Relaxed surfaces of BiSb3Te6 (R3m)

Miller indices refer to the conventional cell with roughly a = 4.4 Å, c = 61.7 Å. A slab's termination, or an adsorbate's site, needn't be the most stable one. Unless it was free, the lattice is the bulk crystal's, which may come from another functional.

A (11-20) slab (4 Bi, 12 Sb and 24 Te atoms), relaxed in RPBE with the first 20 atoms held:
40
Lattice="7.3436 0 0 2.4479 19.7894 0 0 0 20.8198" pbc="T T F"
Bi 3.672 0.043 9.35
Te 6.12 1.845 9.35
Te 1.224 4.332 9.35
Sb 3.672 6.044 9.35
Te 6.12 7.987 9.35
Sb 8.568 9.926 9.35
Te 3.672 11.641 9.35
Te 6.12 14.12 9.35
Sb 8.568 15.826 9.35
Te 3.672 17.769 9.35
Bi 7.344 0.043 11.47
Te 2.448 1.845 11.47
Te 4.896 4.332 11.47
Sb 7.344 6.044 11.47
Te 2.448 7.987 11.47
Sb 4.896 9.926 11.47
Te 7.344 11.641 11.47
Te 2.448 14.12 11.47
Sb 4.896 15.826 11.47
Te 7.344 17.769 11.47
Te 2.602 1.547 6.969
Te 4.786 4.555 7.095
Te 7.453 11.42 7.094
Te 2.342 14.319 7.118
Bi 0.065 0.064 7.302
Sb 7.265 5.977 7.343
Sb 4.975 9.986 7.343
Te 7.371 17.754 7.317
Te 2.449 7.986 7.364
Sb 4.804 15.79 7.363
Bi 3.737 0.064 13.518
Sb 3.594 5.977 13.477
Te 6.12 7.986 13.456
Sb 1.304 9.986 13.477
Sb 8.476 15.79 13.457
Te 3.699 17.754 13.503
Te 1.114 4.555 13.725
Te 3.781 11.42 13.725
Te 6.014 14.319 13.702
Te 6.273 1.547 13.851

A (11-20) slab (4 Bi, 12 Sb and 24 Te atoms), relaxed in RPBE with the first 20 atoms held:
40
Lattice="7.3436 0 0 2.4479 19.7894 0 0 0 20.8198" pbc="T T F"
Te 2.602 1.547 5.719
Te 4.786 4.555 5.845
Te 7.453 11.42 5.844
Te 2.342 14.319 5.868
Bi 0.065 0.064 6.052
Sb 7.265 5.977 6.093
Te 2.449 7.986 6.114
Sb 4.975 9.986 6.093
Sb 4.804 15.79 6.113
Te 7.371 17.754 6.067
Bi 3.672 0.043 8.1
Te 6.12 1.845 8.1
Te 1.224 4.332 8.1
Sb 3.672 6.044 8.1
Te 6.12 7.987 8.1
Sb 8.568 9.926 8.1
Te 3.672 11.641 8.1
Te 6.12 14.12 8.1
Sb 8.568 15.826 8.1
Te 3.672 17.769 8.1
Te 2.587 1.781 10.607
Te 4.75 4.383 10.719
Te 2.456 7.991 10.673
Te 7.498 11.596 10.679
Te 7.318 17.821 10.733
Bi 0.044 0.17 10.813
Sb 7.194 6.007 10.814
Sb 5.045 9.962 10.793
Te 2.28 14.217 10.779
Sb 4.708 15.853 10.906
Sb 3.441 6.04 12.649
Sb 1.447 9.934 12.632
Bi 3.81 0.056 12.697
Te 6.128 7.992 12.678
Sb 8.308 15.872 12.702
Te 3.639 17.847 12.747
Te 1.009 4.549 12.979
Te 3.907 11.383 12.998
Te 5.89 14.375 13.044
Te 6.341 1.545 13.191

A (11-20) slab with N added as an adsorbate (4 Bi, 1 N, 12 Sb and 24 Te atoms), relaxed in RPBE with the first 20 atoms held:
41
Lattice="7.3436 0 0 2.4479 19.7894 0 0 0 20.8198" pbc="T T F"
Te 2.602 1.547 5.719
Te 4.786 4.555 5.845
Te 7.453 11.42 5.844
Te 2.342 14.319 5.868
Bi 0.065 0.064 6.052
Sb 7.265 5.977 6.093
Te 2.449 7.986 6.114
Sb 4.975 9.986 6.093
Sb 4.804 15.79 6.113
Te 7.371 17.754 6.067
Bi 3.672 0.043 8.1
Te 6.12 1.845 8.1
Te 1.224 4.332 8.1
Sb 3.672 6.044 8.1
Te 6.12 7.987 8.1
Sb 8.568 9.926 8.1
Te 3.672 11.641 8.1
Te 6.12 14.12 8.1
Sb 8.568 15.826 8.1
Te 3.672 17.769 8.1
Te 2.538 7.928 10.517
Te 7.258 17.798 10.498
Te 2.539 1.759 10.586
Te 4.845 4.362 10.631
Bi 0.015 0.031 10.707
Sb 7.304 6.099 10.688
Te 7.125 11.912 10.721
Te 2.812 13.913 10.732
Sb 4.702 10.164 11.179
Sb 5.337 15.423 11.245
Sb 3.566 6.127 12.489
Bi 6.19 19.647 12.54
Te 3.741 17.423 12.598
Te 6.237 8.234 12.656
Te 1.046 4.694 12.872
Te 6.353 1.292 13.108
Sb 7.455 11.606 13.556
Sb 2.469 14.188 13.553
Te 3.728 10.818 13.887
N 2.12 12.144 13.875
Te 6.936 14.472 13.98

A (11-20) slab with N added as an adsorbate (4 Bi, 1 N, 12 Sb and 24 Te atoms), relaxed in RPBE with the first 20 atoms held:
41
Lattice="7.3436 0 0 2.4479 19.7894 0 0 0 20.8198" pbc="T T F"
Te 2.602 1.547 5.719
Te 4.786 4.555 5.845
Te 7.453 11.42 5.844
Te 2.342 14.319 5.868
Bi 0.065 0.064 6.052
Sb 7.265 5.977 6.093
Te 2.449 7.986 6.114
Sb 4.975 9.986 6.093
Sb 4.804 15.79 6.113
Te 7.371 17.754 6.067
Bi 3.672 0.043 8.1
Te 6.12 1.845 8.1
Te 1.224 4.332 8.1
Sb 3.672 6.044 8.1
Te 6.12 7.987 8.1
Sb 8.568 9.926 8.1
Te 3.672 11.641 8.1
Te 6.12 14.12 8.1
Sb 8.568 15.826 8.1
Te 3.672 17.769 8.1
Te 2.433 7.965 10.339
Sb 7.211 6.213 10.501
Te 2.645 1.868 10.636
Te 4.801 4.663 10.703
Sb 5.086 9.659 10.695
Bi 0.09 0.239 10.822
Te 7.311 17.855 10.834
Te 2.206 14.214 10.946
Te 7.499 11.283 10.99
Sb 4.635 15.87 11.019
N 6.237 8.031 11.673
Bi 3.866 0.173 12.733
Sb 8.037 8.922 12.657
Sb 8.225 15.895 12.816
Te 3.63 17.928 12.8
Te 6.375 1.751 13.081
Te 5.822 14.362 13.095
Sb 5.175 6.86 13.151
Te 3.927 10.645 13.291
Te 7.744 5.734 13.499
Te 5.722 9.327 14.893

A (11-20) slab with N added as an adsorbate (4 Bi, 1 N, 12 Sb and 24 Te atoms), relaxed in RPBE with the first 20 atoms held:
41
Lattice="7.3436 0 0 2.4479 19.7894 0 0 0 20.8198" pbc="T T F"
Te 2.602 1.547 5.719
Te 4.786 4.555 5.845
Te 7.453 11.42 5.844
Te 2.342 14.319 5.868
Bi 0.065 0.064 6.052
Sb 7.265 5.977 6.093
Te 2.449 7.986 6.114
Sb 4.975 9.986 6.093
Sb 4.804 15.79 6.113
Te 7.371 17.754 6.067
Bi 3.672 0.043 8.1
Te 6.12 1.845 8.1
Te 1.224 4.332 8.1
Sb 3.672 6.044 8.1
Te 6.12 7.987 8.1
Sb 8.568 9.926 8.1
Te 3.672 11.641 8.1
Te 6.12 14.12 8.1
Sb 8.568 15.826 8.1
Te 3.672 17.769 8.1
Te 7.299 17.768 10.385
Bi 2.477 19.657 10.612
Te 7.529 11.702 10.693
Te 2.269 14.483 10.744
Sb 4.631 16.098 10.681
Te 2.429 8.035 10.808
Sb 5.083 10.046 10.808
Te 2.6 1.478 10.943
Te 4.648 4.396 10.917
Sb 7.105 6.025 10.954
N 3.704 17.876 11.684
Te 6.11 8.087 12.742
Sb 1.498 10.078 12.664
Bi 5.614 18.907 12.711
Sb 3.349 6.087 12.802
Te 3.95 11.583 12.901
Te 0.922 4.581 13.096
Sb 2.623 16.83 13.208
Te 6.187 0.928 13.29
Te 5.166 15.645 13.658
Te 3.062 19.305 14.874

A (0001) slab (1 Bi, 3 Sb and 6 Te atoms), relaxed in r2SCAN+rVV10 with the first 4 atoms held:
10
Lattice="4.2398 0 0 -2.1199 3.6718 0 0 0 31.6532" pbc="T T F"
Sb 0 0 12.759
Te 0 2.448 14.434
Te 2.12 1.224 17.022
Sb 0 0 18.687
Te 0 0 7.048
Sb 0 2.448 8.755
Te 2.12 1.224 10.753
Te 0 2.448 20.693
Bi 2.12 1.224 22.81
Te 0 0 24.595

A (0001) slab (1 Bi, 3 Sb and 6 Te atoms), relaxed in r2SCAN+rVV10 with the first 4 atoms held:
10
Lattice="4.2398 0 0 -2.1199 3.6718 0 0 0 31.6615" pbc="T T F"
Bi 0 0 12.873
Te 0 2.448 14.632
Te 2.12 1.224 17.228
Sb 0 0 18.899
Te 0 0 7.057
Sb 0 2.448 8.755
Te 2.12 1.224 10.754
Te 0 2.448 20.903
Sb 2.12 1.224 22.906
Te 0 0 24.61

A (0001) slab (2 Bi, 6 Sb and 12 Te atoms), relaxed in r2SCAN+rVV10 with the first 10 atoms held:
20
Lattice="4.2398 0 0 -2.1199 3.6718 0 0 0 51.4426" pbc="T T F"
Te 2.12 1.224 17.022
Sb 0 0 18.687
Te 0 2.448 20.618
Bi 2.12 1.224 22.665
Te 0 0 24.423
Te 0 2.448 27.019
Sb 2.12 1.224 28.691
Te 0 0 30.622
Sb 0 2.448 32.549
Te 2.12 1.224 34.223
Te 0 0 6.554
Sb 0 2.448 8.258
Te 2.12 1.224 10.258
Sb 0 0 12.254
Te 0 2.448 13.973
Te 0 0 37.265
Sb 0 2.448 38.975
Te 2.12 1.224 40.97
Bi 0 0 43.087
Te 0 2.448 44.869

A (11-20) slab with O added as an adsorbate (4 Bi, 1 O, 12 Sb and 24 Te atoms), relaxed in RPBE with the first 20 atoms held:
41
Lattice="7.3436 0 0 2.4479 19.7894 0 0 0 20.8198" pbc="T T F"
Te 2.602 1.547 5.719
Te 4.786 4.555 5.845
Te 7.453 11.42 5.844
Te 2.342 14.319 5.868
Bi 0.065 0.064 6.052
Sb 7.265 5.977 6.093
Te 2.449 7.986 6.114
Sb 4.975 9.986 6.093
Sb 4.804 15.79 6.113
Te 7.371 17.754 6.067
Bi 3.672 0.043 8.1
Te 6.12 1.845 8.1
Te 1.224 4.332 8.1
Sb 3.672 6.044 8.1
Te 6.12 7.987 8.1
Sb 8.568 9.926 8.1
Te 3.672 11.641 8.1
Te 6.12 14.12 8.1
Sb 8.568 15.826 8.1
Te 3.672 17.769 8.1
Te 2.478 1.867 10.439
Te 4.918 4.38 10.542
Te 2.629 8.03 10.628
Te 7.144 17.924 10.64
Bi 7.253 0.176 10.73
Te 7.651 11.803 10.692
Sb 7.408 6.046 10.76
Sb 5.166 9.992 10.956
Te 2.133 14.508 11.359
Sb 4.847 15.932 11.759
Bi 3.694 0.14 12.533
Sb 3.664 6.098 12.465
Te 6.334 7.997 12.702
Te 1.176 4.539 12.902
Te 6.295 1.731 13.013
Te 3.484 18.079 13.007
Te 4.223 11.53 13.138
Sb 1.471 10.789 13.161
Sb 8.659 14.378 14.081
O 8.287 12.405 14.233
Te 5.994 15.368 14.312

A (11-20) slab with O added as an adsorbate (4 Bi, 1 O, 12 Sb and 24 Te atoms), relaxed in RPBE with the first 20 atoms held:
41
Lattice="7.3436 0 0 2.4479 19.7894 0 0 0 20.8198" pbc="T T F"
Te 2.602 1.547 5.719
Te 4.786 4.555 5.845
Te 7.453 11.42 5.844
Te 2.342 14.319 5.868
Bi 0.065 0.064 6.052
Sb 7.265 5.977 6.093
Te 2.449 7.986 6.114
Sb 4.975 9.986 6.093
Sb 4.804 15.79 6.113
Te 7.371 17.754 6.067
Bi 3.672 0.043 8.1
Te 6.12 1.845 8.1
Te 1.224 4.332 8.1
Sb 3.672 6.044 8.1
Te 6.12 7.987 8.1
Sb 8.568 9.926 8.1
Te 3.672 11.641 8.1
Te 6.12 14.12 8.1
Sb 8.568 15.826 8.1
Te 3.672 17.769 8.1
Te 2.494 1.856 10.466
Te 4.915 4.342 10.52
Te 2.626 7.933 10.582
Te 7.215 17.912 10.614
Sb 7.396 6.022 10.744
Bi 7.263 0.186 10.78
Te 7.547 11.678 10.925
Te 2.282 14.219 11.001
Sb 5.053 9.916 11.158
Sb 4.751 15.965 11.299
Bi 3.708 0.094 12.528
Sb 3.64 6.036 12.459
Te 6.367 7.929 12.76
Te 1.154 4.523 12.899
Te 3.478 17.981 12.884
Te 6.248 1.699 13.076
Te 4.015 11.096 13.524
Sb 8.516 11.046 13.56
Te 5.799 14.694 13.608
Sb 8.638 14.752 13.646
O 8.577 12.88 14.387

A (11-20) slab (4 Bi, 12 Sb and 24 Te atoms), relaxed in RPBE with the first 20 atoms held:
40
Lattice="7.3436 0 0 2.4479 19.7894 0 0 0 20.8198" pbc="T T F"
Te 2.602 1.547 5.719
Te 4.786 4.555 5.845
Te 7.453 11.42 5.844
Te 2.342 14.319 5.868
Bi 0.065 0.064 6.052
Sb 7.265 5.977 6.093
Te 2.449 7.986 6.114
Sb 4.975 9.986 6.093
Sb 4.804 15.79 6.113
Te 7.371 17.754 6.067
Bi 3.672 0.043 8.1
Te 6.12 1.845 8.1
Te 1.224 4.332 8.1
Sb 3.672 6.044 8.1
Te 6.12 7.987 8.1
Sb 8.568 9.926 8.1
Te 3.672 11.641 8.1
Te 6.12 14.12 8.1
Sb 8.568 15.826 8.1
Te 3.672 17.769 8.1
Te 2.55 1.815 10.54
Te 2.576 7.921 10.502
Te 7.268 17.905 10.503
Te 4.874 4.357 10.582
Sb 7.345 6.054 10.727
Bi 7.315 0.145 10.762
Te 7.337 11.725 10.776
Te 2.5 14.178 10.928
Sb 4.859 9.999 11.171
Sb 4.972 15.855 11.365
Sb 3.602 6.109 12.466
Bi 6.212 19.765 12.535
Te 6.305 8.044 12.698
Te 3.55 17.854 12.827
Te 1.106 4.602 12.894
Te 6.311 1.576 13.097
Sb 8.237 11.41 13.447
Sb 8.915 14.262 13.604
Te 3.672 10.773 13.676
Te 6.233 15.204 13.86

A (11-20) slab with C added as an adsorbate (4 Bi, 1 C, 12 Sb and 24 Te atoms), relaxed in RPBE with the first 20 atoms held:
41
Lattice="7.3436 0 0 2.4479 19.7894 0 0 0 20.8198" pbc="T T F"
Te 2.602 1.547 5.719
Te 4.786 4.555 5.845
Te 7.453 11.42 5.844
Te 2.342 14.319 5.868
Bi 0.065 0.064 6.052
Sb 7.265 5.977 6.093
Te 2.449 7.986 6.114
Sb 4.975 9.986 6.093
Sb 4.804 15.79 6.113
Te 7.371 17.754 6.067
Bi 3.672 0.043 8.1
Te 6.12 1.845 8.1
Te 1.224 4.332 8.1
Sb 3.672 6.044 8.1
Te 6.12 7.987 8.1
Sb 8.568 9.926 8.1
Te 3.672 11.641 8.1
Te 6.12 14.12 8.1
Sb 8.568 15.826 8.1
Te 3.672 17.769 8.1
Te 4.866 4.432 10.546
Te 3.18 8.387 10.497
Te 2.003 13.815 10.579
Sb 4.464 15.517 10.685
Te 7.064 17.508 10.726
Te 2.501 1.51 10.779
Bi 9.711 19.724 10.867
Sb 7.635 6.071 11.133
C 2.304 7.155 12.017
Sb 5.397 9.948 11.967
Sb 8.063 15.429 12.521
Te 5.638 13.807 12.609
Te 3.369 17.439 12.651
Sb 3.5 5.449 12.846
Bi 6.073 19.466 12.798
Te 8.4 10.818 12.998
Te 0.905 4.151 13.106
Te 6.13 1.173 13.288
Te 6.061 7.481 13.262
Sb 1.625 8.202 13.865
Te 3.781 10.608 14.18

A (11-20) slab with C added as an adsorbate (4 Bi, 1 C, 12 Sb and 24 Te atoms), relaxed in RPBE with the first 20 atoms held:
41
Lattice="7.3436 0 0 2.4479 19.7894 0 0 0 20.8198" pbc="T T F"
Te 2.602 1.547 5.719
Te 4.786 4.555 5.845
Te 7.453 11.42 5.844
Te 2.342 14.319 5.868
Bi 0.065 0.064 6.052
Sb 7.265 5.977 6.093
Te 2.449 7.986 6.114
Sb 4.975 9.986 6.093
Sb 4.804 15.79 6.113
Te 7.371 17.754 6.067
Bi 3.672 0.043 8.1
Te 6.12 1.845 8.1
Te 1.224 4.332 8.1
Sb 3.672 6.044 8.1
Te 6.12 7.987 8.1
Sb 8.568 9.926 8.1
Te 3.672 11.641 8.1
Te 6.12 14.12 8.1
Sb 8.568 15.826 8.1
Te 3.672 17.769 8.1
Te 2.642 1.82 10.539
Sb 4.955 10.062 10.549
Te 7.382 11.768 10.479
Te 2.358 8.176 10.616
Sb 7.289 6.069 10.727
Te 7.351 17.885 10.749
Bi 0.094 0.208 10.776
Te 4.816 4.385 10.846
Te 2.287 14.303 10.819
Sb 4.737 15.906 10.947
C 3.565 5.164 12.341
Sb 1.354 10.197 12.496
Bi 3.858 0.151 12.687
Te 6.181 7.969 12.69
Sb 8.331 15.946 12.749
Te 1.607 4.518 12.78
Te 3.853 11.478 12.819
Te 3.692 17.921 12.762
Te 6.42 1.624 13.142
Te 5.924 14.443 13.109
Sb 3.542 7.007 13.282

A (11-20) slab (4 Bi, 12 Sb and 24 Te atoms), relaxed in RPBE with the first 20 atoms held:
40
Lattice="7.3436 0 0 2.4479 19.7894 0 0 0 20.8198" pbc="T T F"
Te 2.602 1.547 5.719
Te 4.786 4.555 5.845
Te 7.453 11.42 5.844
Te 2.342 14.319 5.868
Bi 0.065 0.064 6.052
Sb 7.265 5.977 6.093
Te 2.449 7.986 6.114
Sb 4.975 9.986 6.093
Sb 4.804 15.79 6.113
Te 7.371 17.754 6.067
Bi 3.672 0.043 8.1
Te 6.12 1.845 8.1
Te 1.224 4.332 8.1
Sb 3.672 6.044 8.1
Te 6.12 7.987 8.1
Sb 8.568 9.926 8.1
Te 3.672 11.641 8.1
Te 6.12 14.12 8.1
Sb 8.568 15.826 8.1
Te 3.672 17.769 8.1
Te 4.924 4.232 10.309
Te 2.567 1.84 10.547
Te 7.237 11.712 10.51
Sb 7.215 5.816 10.655
Te 2.199 8.179 10.653
Sb 4.85 9.93 10.662
Bi 0.035 0.216 10.763
Te 7.265 17.876 10.837
Te 2.174 14.282 10.888
Sb 4.629 15.903 11.035
Sb 8.506 10.117 12.54
Te 5.785 7.645 12.646
Bi 3.803 0.219 12.696
Sb 8.231 15.936 12.813
Te 3.611 17.95 12.812
Te 3.683 11.368 12.897
Te 6.336 1.791 13.004
Te 1.554 4.751 12.953
Te 5.812 14.435 13.182
Sb 2.939 7.161 13.293

A (11-20) slab (4 Bi, 12 Sb and 24 Te atoms), relaxed in RPBE with the first 20 atoms held:
40
Lattice="7.4733 0 0 2.4911 20.9173 0 0 0 20.9321" pbc="T T F"
Te 6.228 1.759 9.387
Te 1.246 4.753 9.387
Sb 3.737 6.46 9.387
Te 6.228 8.448 9.387
Sb 1.246 10.434 9.387
Te 3.737 12.143 9.387
Te 6.228 15.093 9.387
Sb 8.719 16.795 9.387
Te 3.737 18.779 9.387
Bi 6.228 20.888 9.387
Te 2.491 1.759 11.545
Te 4.982 4.753 11.545
Sb 7.473 6.46 11.545
Te 2.491 8.448 11.545
Sb 4.982 10.434 11.545
Te 7.473 12.143 11.545
Te 2.491 15.093 11.545
Sb 4.982 16.795 11.545
Te 7.473 18.779 11.545
Bi 2.491 20.888 11.545
Te 2.602 1.465 7.079
Te 4.914 4.919 7.252
Te 7.54 11.971 7.259
Te 2.432 15.245 7.278
Sb 7.371 6.397 7.446
Te 7.502 18.758 7.447
Bi 2.564 20.884 7.4
Te 2.494 8.449 7.495
Sb 5.068 10.483 7.451
Sb 4.889 16.751 7.459
Te 6.231 8.449 13.437
Sb 3.634 6.397 13.486
Sb 1.331 10.483 13.481
Sb 8.626 16.751 13.473
Te 3.765 18.758 13.486
Bi 6.301 20.884 13.532
Te 1.177 4.919 13.68
Te 3.803 11.971 13.674
Te 6.168 15.245 13.654
Te 6.339 1.465 13.854
